Relaxed structures: Fm-3m Au(111) on Pnma PbBr2(100)

20 cells of Au(111) on 3 of PbBr2(100), with [2-1-1] along [001]; the film is strained by −2.4% and −4.9% in the plane and +4.8% along its normal. The learned potential PET-MAD placed the film on the substrate, for up to three pairs of terminations. DFT then relaxed up to 6 Å on each side of the interface, with the rest of the substrate held and the rest of the film rigid, and the same atoms of each slab alone.

The interface (Au100Br60Pb30), relaxed in r2SCAN+rVV10:
190
Lattice="0 9.5743 0 -14.1952 0 0 0 0 48" pbc="T T F"
Br -13.011 4.79 6.681
Br -8.279 4.79 6.681
Br -3.547 4.79 6.681
Pb -10.648 3.89 8.176
Pb -5.916 3.89 8.176
Pb -1.185 3.89 8.176
Br -10.646 6.201 9.739
Br -5.914 6.201 9.739
Br -1.183 6.201 9.739
Br -13.01 3.035 10.207
Br -8.278 3.035 10.207
Br -3.546 3.035 10.207
Br -13.013 8.888 10.953
Br -8.281 8.888 10.953
Br -3.55 8.888 10.953
Pb -13.012 5.577 11.789
Pb -8.28 5.577 11.789
Pb -3.549 5.577 11.789
Pb -10.651 0.784 12.15
Pb -5.919 0.784 12.15
Pb -1.187 0.784 12.15
Br -10.648 4.048 12.871
Br -5.916 4.048 12.871
Br -1.184 4.048 12.871
Br -10.646 8.021 13.86
Br -5.915 8.021 13.86
Br -1.183 8.021 13.86
Br -13.012 1.554 14.145
Br -8.28 1.554 14.145
Br -3.549 1.554 14.145
Br -13.012 5.537 15.142
Br -8.28 5.537 15.142
Br -3.549 5.537 15.142
Pb -13.012 8.703 15.878
Pb -8.28 8.703 15.878
Pb -3.549 8.703 15.878
Pb -10.646 3.916 16.133
Pb -5.915 3.916 16.133
Pb -1.183 3.916 16.133
Br -10.646 0.75 16.869
Br -5.915 0.75 16.869
Br -1.183 0.75 16.869
Br -10.646 6.341 17.866
Br -5.915 6.341 17.866
Br -1.183 6.341 17.866
Br -13.012 3.233 18.151
Br -8.28 3.233 18.151
Br -3.549 3.233 18.151
Br -13.012 8.825 19.148
Br -8.28 8.825 19.148
Br -3.549 8.825 19.148
Pb -13.012 5.658 19.883
Pb -8.28 5.658 19.883
Pb -3.549 5.658 19.883
Pb -10.646 0.871 20.139
Pb -5.915 0.871 20.139
Pb -1.183 0.871 20.139
Br -10.646 4.037 20.874
Br -5.915 4.037 20.874
Br -1.183 4.037 20.874
Br -10.646 8.021 21.871
Br -5.915 8.021 21.871
Br -1.183 8.021 21.871
Br -13.012 1.554 22.156
Br -8.28 1.554 22.156
Br -3.549 1.554 22.156
Br -13.049 5.476 23.656
Br -8.314 5.492 23.681
Br -3.53 5.482 23.667
Pb -13.018 8.583 23.998
Pb -8.287 8.581 23.98
Pb -3.554 8.582 23.987
Pb -5.935 3.662 24.247
Pb -10.7 3.645 24.261
Pb -1.202 3.63 24.267
Br -13.024 1.961 25.588
Br -3.585 2.028 25.574
Br -8.3 2.094 25.557
Br -10.643 8.414 25.718
Br -1.192 8.374 25.717
Br -5.924 8.474 25.713
Br -5.877 4.897 26.907
Br -10.803 4.828 26.95
Br -1.15 4.772 26.983
Pb -8.309 3.387 28.216
Pb -13.044 3.13 28.312
Pb -3.59 3.256 28.262
Br -1.317 1.24 28.494
Br -10.457 1.308 28.505
Br -6.068 1.386 28.517
Au -12.832 6.439 31.02
Au -7.15 6.439 31.049
Au -4.316 6.44 31.035
Au -11.419 4.069 31.119
Au -8.572 4.072 31.128
Au -2.896 4.071 31.116
Au -0.054 4.069 31.105
Au -9.999 6.438 31.057
Au -1.473 6.436 31.053
Au -9.999 1.645 31.218
Au -7.15 1.644 31.237
Au -1.472 1.646 31.217
Au -5.729 4.069 31.152
Au -11.425 8.804 31.194
Au -8.569 8.798 31.21
Au -5.726 8.804 31.197
Au -2.901 8.8 31.203
Au -0.047 8.802 31.196
Au -4.301 1.647 31.273
Au -12.838 1.65 31.268
Au -12.83 0.021 33.719
Au -9.996 0.021 33.701
Au -7.151 0.021 33.707
Au -4.316 0.019 33.718
Au -1.472 0.021 33.7
Au -11.407 2.432 33.71
Au -8.576 2.422 33.665
Au -5.735 2.433 33.722
Au -2.884 2.428 33.696
Au -0.063 2.431 33.704
Au -12.832 4.82 33.692
Au -9.994 4.819 33.68
Au -7.155 4.819 33.69
Au -4.312 4.82 33.693
Au -1.473 4.821 33.672
Au -11.413 7.195 33.682
Au -8.574 7.194 33.686
Au -5.734 7.194 33.685
Au -2.893 7.194 33.683
Au -0.054 7.195 33.681
Au -11.41 0.818 36.168
Au -8.571 0.818 36.168
Au -5.732 0.818 36.168
Au -2.893 0.818 36.168
Au -0.053 0.818 36.168
Au -12.829 3.212 36.168
Au -9.99 3.212 36.168
Au -7.151 3.212 36.168
Au -4.312 3.212 36.168
Au -1.473 3.212 36.168
Au -11.41 5.605 36.168
Au -8.571 5.605 36.168
Au -5.732 5.605 36.168
Au -2.893 5.605 36.168
Au -0.053 5.605 36.168
Au -12.829 7.999 36.168
Au -9.99 7.999 36.168
Au -7.151 7.999 36.168
Au -4.312 7.999 36.168
Au -1.473 7.999 36.168
Au -12.828 1.613 38.668
Au -9.989 1.613 38.668
Au -7.15 1.613 38.668
Au -4.311 1.613 38.668
Au -1.472 1.613 38.668
Au -11.408 4.007 38.668
Au -8.569 4.007 38.668
Au -5.73 4.007 38.668
Au -2.891 4.007 38.668
Au -0.052 4.007 38.668
Au -12.828 6.4 38.668
Au -9.989 6.4 38.668
Au -7.15 6.4 38.668
Au -4.311 6.4 38.668
Au -1.472 6.4 38.668
Au -11.408 8.794 38.668
Au -8.569 8.794 38.668
Au -5.73 8.794 38.668
Au -2.891 8.794 38.668
Au -0.052 8.794 38.668
Au -12.826 0.018 41.232
Au -9.987 0.018 41.232
Au -7.148 0.018 41.232
Au -4.309 0.018 41.232
Au -1.47 0.018 41.232
Au -11.407 2.411 41.232
Au -8.568 2.411 41.232
Au -5.729 2.411 41.232
Au -2.89 2.411 41.232
Au -0.051 2.411 41.232
Au -12.826 4.805 41.232
Au -9.987 4.805 41.232
Au -7.148 4.805 41.232
Au -4.309 4.805 41.232
Au -1.47 4.805 41.232
Au -11.407 7.198 41.232
Au -8.568 7.198 41.232
Au -5.729 7.198 41.232
Au -2.89 7.198 41.232
Au -0.051 7.198 41.232

The strained slab of Fm-3m Au(111) alone (Au100), relaxed in r2SCAN+rVV10:
100
Lattice="0 9.5743 0 -14.1952 0 0 0 0 24" pbc="T T F"
Au -12.816 1.686 6.979
Au -9.976 1.686 6.979
Au -7.137 1.686 6.977
Au -4.298 1.686 6.978
Au -1.46 1.686 6.978
Au -11.396 4.079 6.98
Au -8.557 4.079 6.978
Au -5.718 4.079 6.978
Au -2.879 4.08 6.978
Au -0.04 4.08 6.979
Au -12.816 6.473 6.98
Au -9.976 6.473 6.979
Au -7.138 6.473 6.978
Au -4.298 6.473 6.978
Au -1.46 6.473 6.978
Au -11.396 8.867 6.982
Au -8.557 8.867 6.979
Au -5.718 8.867 6.977
Au -2.879 8.867 6.978
Au -0.041 8.867 6.979
Au -12.828 0.098 9.534
Au -9.988 0.098 9.533
Au -7.149 0.098 9.532
Au -4.311 0.098 9.532
Au -1.472 0.098 9.533
Au -11.408 2.492 9.532
Au -8.569 2.492 9.533
Au -5.73 2.491 9.532
Au -2.891 2.491 9.533
Au -0.052 2.491 9.533
Au -12.828 4.885 9.534
Au -9.988 4.885 9.533
Au -7.149 4.885 9.532
Au -4.311 4.885 9.533
Au -1.472 4.885 9.532
Au -11.408 7.279 9.533
Au -8.569 7.279 9.533
Au -5.73 7.279 9.532
Au -2.891 7.278 9.532
Au -0.052 7.279 9.533
Au -11.411 0.925 12.006
Au -8.572 0.925 12.006
Au -5.733 0.925 12.006
Au -2.894 0.925 12.006
Au -0.055 0.925 12.006
Au -12.831 3.319 12.006
Au -9.991 3.319 12.006
Au -7.152 3.319 12.006
Au -4.313 3.319 12.006
Au -1.474 3.319 12.006
Au -11.411 5.713 12.006
Au -8.572 5.713 12.006
Au -5.733 5.713 12.006
Au -2.894 5.713 12.006
Au -0.055 5.713 12.006
Au -12.831 8.106 12.006
Au -9.991 8.106 12.006
Au -7.152 8.106 12.006
Au -4.313 8.106 12.006
Au -1.474 8.106 12.006
Au -12.829 1.72 14.506
Au -9.99 1.72 14.506
Au -7.151 1.72 14.506
Au -4.312 1.72 14.506
Au -1.473 1.72 14.506
Au -11.409 4.114 14.506
Au -8.57 4.114 14.506
Au -5.731 4.114 14.506
Au -2.892 4.114 14.506
Au -0.053 4.114 14.506
Au -12.829 6.507 14.506
Au -9.99 6.507 14.506
Au -7.151 6.507 14.506
Au -4.312 6.507 14.506
Au -1.473 6.507 14.506
Au -11.409 8.901 14.506
Au -8.57 8.901 14.506
Au -5.731 8.901 14.506
Au -2.892 8.901 14.506
Au -0.053 8.901 14.506
Au -12.828 0.125 17.07
Au -9.988 0.125 17.07
Au -7.149 0.125 17.07
Au -4.31 0.125 17.07
Au -1.471 0.125 17.07
Au -11.408 2.518 17.07
Au -8.569 2.518 17.07
Au -5.73 2.518 17.07
Au -2.891 2.518 17.07
Au -0.052 2.518 17.07
Au -12.828 4.912 17.07
Au -9.988 4.912 17.07
Au -7.149 4.912 17.07
Au -4.31 4.912 17.07
Au -1.471 4.912 17.07
Au -11.408 7.306 17.07
Au -8.569 7.306 17.07
Au -5.73 7.306 17.07
Au -2.891 7.306 17.07
Au -0.052 7.306 17.07

The interface (Au100Br60Pb30), relaxed in r2SCAN+rVV10:
190
Lattice="0 9.5743 0 -14.1952 0 0 0 0 46.08" pbc="T T F"
Br -10.618 6.446 6.625
Br -5.886 6.446 6.625
Br -1.154 6.446 6.625
Br -13.001 9.353 7.539
Br -8.27 9.353 7.539
Br -3.538 9.353 7.539
Pb -12.945 6.343 8.394
Pb -8.214 6.343 8.394
Pb -3.482 6.343 8.394
Pb -10.649 1.094 8.96
Pb -5.918 1.094 8.96
Pb -1.186 1.094 8.96
Br -10.644 4.074 9.353
Br -5.912 4.074 9.353
Br -1.181 4.074 9.353
Br -10.651 8.073 10.468
Br -5.919 8.073 10.468
Br -1.187 8.073 10.468
Br -13.01 1.616 10.921
Br -8.279 1.616 10.921
Br -3.547 1.616 10.921
Br -13.012 5.545 11.805
Br -8.28 5.545 11.805
Br -3.548 5.545 11.805
Pb -13.012 8.703 12.548
Pb -8.28 8.703 12.548
Pb -3.549 8.703 12.548
Pb -10.646 3.916 12.803
Pb -5.915 3.916 12.803
Pb -1.183 3.916 12.803
Br -10.646 0.75 13.538
Br -5.915 0.75 13.538
Br -1.183 0.75 13.538
Br -10.646 6.341 14.535
Br -5.915 6.341 14.535
Br -1.183 6.341 14.535
Br -13.012 3.233 14.82
Br -8.28 3.233 14.82
Br -3.549 3.233 14.82
Br -13.012 8.825 15.817
Br -8.28 8.825 15.817
Br -3.549 8.825 15.817
Pb -13.012 5.658 16.553
Pb -8.28 5.658 16.553
Pb -3.549 5.658 16.553
Pb -10.646 0.871 16.808
Pb -5.915 0.871 16.808
Pb -1.183 0.871 16.808
Br -10.646 4.037 17.544
Br -5.915 4.037 17.544
Br -1.183 4.037 17.544
Br -10.646 8.021 18.541
Br -5.915 8.021 18.541
Br -1.183 8.021 18.541
Br -13.012 1.554 18.826
Br -8.28 1.554 18.826
Br -3.549 1.554 18.826
Br -13.012 5.537 19.823
Br -8.28 5.537 19.823
Br -3.549 5.537 19.823
Pb -13.012 8.703 20.558
Pb -8.28 8.703 20.558
Pb -3.549 8.703 20.558
Pb -10.646 3.916 20.814
Pb -5.915 3.916 20.814
Pb -1.183 3.916 20.814
Br -10.64 0.761 21.542
Br -5.916 0.764 21.534
Br -1.183 0.758 21.547
Br -10.643 6.336 22.49
Br -5.918 6.333 22.491
Br -1.183 6.339 22.49
Br -13.006 3.26 22.904
Br -8.272 3.264 22.911
Br -3.544 3.262 22.907
Br -12.994 8.807 23.929
Br -8.265 8.805 23.932
Br -3.566 8.81 23.928
Pb -13.011 5.799 24.505
Pb -8.28 5.784 24.53
Pb -3.563 5.795 24.515
Pb -5.994 1.431 24.735
Pb -10.711 1.461 24.755
Pb -1.262 1.494 24.769
Br -10.664 4.433 25.84
Br -5.924 4.446 25.845
Br -1.197 4.428 25.836
Br -13.049 1.623 26.514
Br -8.315 1.644 26.509
Br -3.61 1.631 26.513
Au -12.738 7.317 29.206
Au -9.898 7.313 29.199
Au -7.061 7.314 29.203
Au -4.221 7.316 29.206
Au -1.382 7.311 29.201
Au -14.167 0.118 29.344
Au -11.311 0.12 29.337
Au -8.482 0.117 29.345
Au -5.645 0.121 29.337
Au -2.793 0.117 29.345
Au -14.156 4.938 29.266
Au -11.319 4.94 29.257
Au -8.479 4.935 29.271
Au -5.64 4.94 29.256
Au -2.803 4.936 29.269
Au -12.734 2.543 29.385
Au -9.905 2.539 29.385
Au -7.053 2.54 29.384
Au -4.227 2.543 29.385
Au -1.381 2.537 29.387
Au -12.737 5.686 31.827
Au -9.9 5.686 31.826
Au -7.058 5.686 31.826
Au -4.222 5.686 31.827
Au -1.381 5.686 31.826
Au -14.156 8.063 31.833
Au -11.318 8.063 31.83
Au -8.479 8.064 31.833
Au -5.64 8.063 31.83
Au -2.801 8.064 31.834
Au -12.738 0.886 31.853
Au -9.897 0.888 31.859
Au -7.061 0.887 31.858
Au -4.22 0.886 31.854
Au -1.382 0.888 31.862
Au -14.155 3.297 31.859
Au -11.32 3.296 31.859
Au -8.479 3.298 31.86
Au -5.639 3.295 31.858
Au -2.802 3.297 31.859
Au -14.156 1.676 34.312
Au -11.317 1.676 34.312
Au -8.478 1.676 34.312
Au -5.639 1.676 34.312
Au -2.8 1.676 34.312
Au -12.736 4.069 34.312
Au -9.897 4.069 34.312
Au -7.058 4.069 34.312
Au -4.219 4.069 34.312
Au -1.38 4.069 34.312
Au -14.156 6.463 34.312
Au -11.317 6.463 34.312
Au -8.478 6.463 34.312
Au -5.639 6.463 34.312
Au -2.8 6.463 34.312
Au -12.736 8.857 34.312
Au -9.897 8.857 34.312
Au -7.058 8.857 34.312
Au -4.219 8.857 34.312
Au -1.38 8.857 34.312
Au -14.154 0.077 36.812
Au -11.315 0.077 36.812
Au -8.476 0.077 36.812
Au -5.637 0.077 36.812
Au -2.798 0.077 36.812
Au -12.735 2.471 36.812
Au -9.896 2.471 36.812
Au -7.057 2.471 36.812
Au -4.218 2.471 36.812
Au -1.379 2.471 36.812
Au -14.154 4.864 36.812
Au -11.315 4.864 36.812
Au -8.476 4.864 36.812
Au -5.637 4.864 36.812
Au -2.798 4.864 36.812
Au -12.735 7.258 36.812
Au -9.896 7.258 36.812
Au -7.057 7.258 36.812
Au -4.218 7.258 36.812
Au -1.379 7.258 36.812
Au -12.733 0.875 39.377
Au -9.894 0.875 39.377
Au -7.055 0.875 39.377
Au -4.216 0.875 39.377
Au -1.377 0.875 39.377
Au -14.153 3.269 39.377
Au -11.314 3.269 39.377
Au -8.475 3.269 39.377
Au -5.636 3.269 39.377
Au -2.797 3.269 39.377
Au -12.733 5.662 39.377
Au -9.894 5.662 39.377
Au -7.055 5.662 39.377
Au -4.216 5.662 39.377
Au -1.377 5.662 39.377
Au -14.153 8.056 39.377
Au -11.314 8.056 39.377
Au -8.475 8.056 39.377
Au -5.636 8.056 39.377
Au -2.797 8.056 39.377
